Relaxed structures: P-3m1 La2O2S(0001) on R-3c Al2O3(0001)

4 cells of La2O2S(0001) on 3 of Al2O3(0001), with [2-1-10] along [10-10]; the film is strained by +1.7% and +1.7% in the plane and −1.4% along its normal. The learned potential PET-MAD placed the film on the substrate, for up to three pairs of terminations. DFT then relaxed up to 6 Å on each side of the interface, with the rest of the substrate held and the rest of the film rigid, and the same atoms of each slab alone.

The interface (48 Al, 24 La, 96 O and 12 S atoms), relaxed in r2SCAN+rVV10:
180
Lattice="0 8.2256 0 -7.1236 -4.1128 0 0 0 50.4" pbc="T T F"
Al -2.374 -1.37 7.096
Al -4.748 2.742 7.096
Al 0.001 2.742 7.096
O -6.32 -2.845 7.289
O -4.053 -1.332 7.288
O -6.249 0.062 7.288
O -1.5 0.062 7.288
O -3.945 1.268 7.289
O -6.427 2.781 7.288
O -1.678 2.781 7.288
O -3.874 4.175 7.288
O -1.571 5.381 7.289
Al -2.374 1.37 8.171
Al -4.749 5.483 8.171
Al 0 5.483 8.171
Al -4.749 0 8.435
Al 0 0 8.435
Al -2.374 4.112 8.435
O -5.489 -1.463 9.435
O -3.112 0.089 9.435
O -5.646 1.371 9.436
O -0.896 1.371 9.436
O -3.115 2.649 9.435
O -5.486 4.202 9.435
O -0.737 4.202 9.435
O -3.271 5.484 9.436
O -0.74 6.762 9.435
Al -4.749 2.741 10.31
Al 0 2.741 10.31
Al -2.374 6.854 10.31
Al -4.749 -2.742 10.767
Al -2.375 1.371 10.767
Al 0 5.484 10.767
O -6.396 -2.631 11.612
O -3.829 -1.371 11.612
O -6.396 -0.111 11.612
O -1.647 -0.111 11.612
O -4.022 1.482 11.612
O -6.203 2.742 11.612
O -1.454 2.742 11.612
O -4.022 4.001 11.612
O -1.647 5.595 11.612
Al -4.749 0 12.45
Al 0 0 12.45
Al -2.374 4.113 12.45
Al -2.374 -1.371 12.933
Al -4.749 2.742 12.933
Al 0 2.742 12.933
O -5.476 -1.259 13.771
O -3.295 0 13.771
O -5.476 1.26 13.771
O -0.727 1.259 13.771
O -3.102 2.853 13.771
O -5.669 4.113 13.771
O -0.92 4.113 13.771
O -3.102 5.372 13.771
O -0.727 6.966 13.771
Al -4.749 -2.742 14.609
Al -2.374 1.371 14.609
Al 0 5.484 14.609
Al -4.749 0 15.092
Al 0 0 15.092
Al -2.374 4.113 15.092
O -6.203 -2.742 15.93
O -4.022 -1.482 15.93
O -6.396 0.111 15.93
O -1.647 0.111 15.93
O -3.829 1.371 15.93
O -6.396 2.63 15.93
O -1.647 2.631 15.93
O -4.022 4.224 15.93
O -1.454 5.484 15.93
Al -2.374 -1.371 16.768
Al -4.749 2.742 16.768
Al 0 2.742 16.768
Al -4.749 -2.742 17.25
Al -2.374 1.371 17.25
Al 0 5.484 17.25
O -5.669 -1.371 18.089
O -3.102 -0.111 18.089
O -5.476 1.482 18.089
O -0.727 1.482 18.089
O -3.295 2.742 18.089
O -5.476 4.001 18.089
O -0.727 4.001 18.089
O -3.102 5.595 18.089
O -0.92 6.855 18.089
Al 0 0 18.9
Al -2.374 4.114 18.907
Al -4.75 -0.001 18.973
Al -7.123 -1.365 19.405
Al -2.381 -1.371 19.406
Al -4.743 2.737 19.407
O -6.38 -2.83 20.215
O -1.483 -0.002 20.224
O -6.381 2.828 20.219
O -3.846 4.115 20.25
O -1.64 5.388 20.249
O -4.027 -1.273 20.318
O -6.213 0.014 20.315
O -4.003 1.262 20.326
O -1.641 2.84 20.251
Al -4.786 -2.729 21.234
Al -2.364 1.334 21.244
Al -7.096 1.397 21.228
Al -7.122 -4.11 21.449
Al -2.379 4.115 21.452
Al -4.743 -0.006 21.665
O -0.896 1.262 22.324
O -5.583 4.267 22.332
O -0.628 6.819 22.333
O -2.993 2.704 22.446
O -0.842 4.297 22.428
O -3.296 5.356 22.437
O -5.574 -1.405 22.518
O -3.125 -0.02 22.549
O -5.55 1.401 22.531
Al -0.197 2.743 22.809
Al -4.668 2.908 22.825
Al -2.259 6.683 22.83
O -0.573 2.637 24.556
O -4.619 3.295 24.571
O -1.94 6.36 24.568
O -4.812 -0.059 25.034
La -2.399 4.063 25.031
La -5.588 -2.217 25.109
La -6.261 1.706 25.097
La -2.596 0.268 25.235
S -0.036 -0.021 26.929
S -3.558 2.109 27.198
S -0.135 4.129 27.202
S -3.575 6.101 27.171
La -4.804 -0.001 29.041
La -1.231 2.061 29.047
La -4.791 4.105 29.047
La -1.238 6.166 29.046
O -5.983 -2.057 29.666
O -2.421 0 29.666
O -5.983 2.056 29.666
O -2.421 4.112 29.666
O -4.797 -0.001 31.429
O -1.235 2.055 31.429
O -4.797 4.112 31.429
O -1.235 6.168 31.429
La -5.983 -2.057 32.047
La -2.421 -0.001 32.047
La -5.983 2.055 32.047
La -2.421 4.112 32.047
S -3.607 -2.058 33.964
S -0.045 -0.002 33.964
S -3.607 2.054 33.964
S -0.045 4.111 33.964
La -4.795 -0.001 35.879
La -1.233 2.056 35.879
La -4.795 4.112 35.879
La -1.233 6.168 35.879
O -5.983 -2.057 36.498
O -2.421 0 36.498
O -5.983 2.056 36.498
O -2.421 4.112 36.498
O -4.797 -0.001 38.261
O -1.235 2.055 38.261
O -4.797 4.112 38.261
O -1.235 6.168 38.261
La -5.991 -2.06 38.877
La -2.429 -0.004 38.877
La -5.991 2.053 38.877
La -2.429 4.109 38.877
S -3.611 -2.058 40.814
S -0.049 -0.001 40.814
S -3.611 2.055 40.814
S -0.049 4.112 40.814
La -4.802 -0.003 42.754
La -1.24 2.054 42.754
La -4.802 4.11 42.754
La -1.24 6.167 42.754
O -5.989 -2.059 43.298
O -2.427 -0.003 43.298
O -5.989 2.054 43.298
O -2.427 4.11 43.298

The strained slab of P-3m1 La2O2S(0001) alone (24 La, 24 O and 12 S atoms), relaxed in r2SCAN+rVV10:
60
Lattice="0 8.2256 0 -7.1236 -4.1128 0 0 0 32" pbc="T T F"
O -4.793 0.005 6.697
O -1.231 2.061 6.697
O -4.793 4.117 6.697
O -1.231 6.174 6.697
La -5.98 -2.05 7.24
La -2.418 0.006 7.24
La -5.98 2.063 7.24
La -2.418 4.119 7.24
S -3.605 -2.05 9.162
S -0.044 0.006 9.162
S -3.605 2.062 9.162
S -0.044 4.119 9.162
La -4.793 0.006 11.079
La -1.231 2.063 11.079
La -4.793 4.119 11.079
La -1.231 6.175 11.079
O -5.979 -2.049 11.703
O -2.417 0.007 11.703
O -5.979 2.064 11.703
O -2.417 4.12 11.703
O -4.794 0.006 13.465
O -1.232 2.063 13.465
O -4.794 4.119 13.465
O -1.232 6.176 13.465
La -5.98 -2.05 14.084
La -2.418 0.007 14.084
La -5.98 2.063 14.084
La -2.418 4.12 14.084
S -3.603 -2.051 16.001
S -0.041 0.006 16.001
S -3.603 2.062 16.001
S -0.041 4.118 16.001
La -4.791 0.007 17.916
La -1.229 2.063 17.916
La -4.791 4.12 17.916
La -1.229 6.176 17.916
O -5.979 -2.049 18.535
O -2.417 0.007 18.535
O -5.979 2.064 18.535
O -2.417 4.12 18.535
O -4.794 0.006 20.297
O -1.232 2.063 20.297
O -4.794 4.119 20.297
O -1.232 6.176 20.297
La -5.987 -2.053 20.914
La -2.425 0.004 20.914
La -5.987 2.06 20.914
La -2.425 4.117 20.914
S -3.608 -2.05 22.851
S -0.046 0.007 22.851
S -3.608 2.063 22.851
S -0.046 4.119 22.851
La -4.798 0.005 24.791
La -1.236 2.062 24.791
La -4.798 4.118 24.791
La -1.236 6.174 24.791
O -5.985 -2.051 25.335
O -2.423 0.005 25.335
O -5.985 2.062 25.335
O -2.423 4.118 25.335
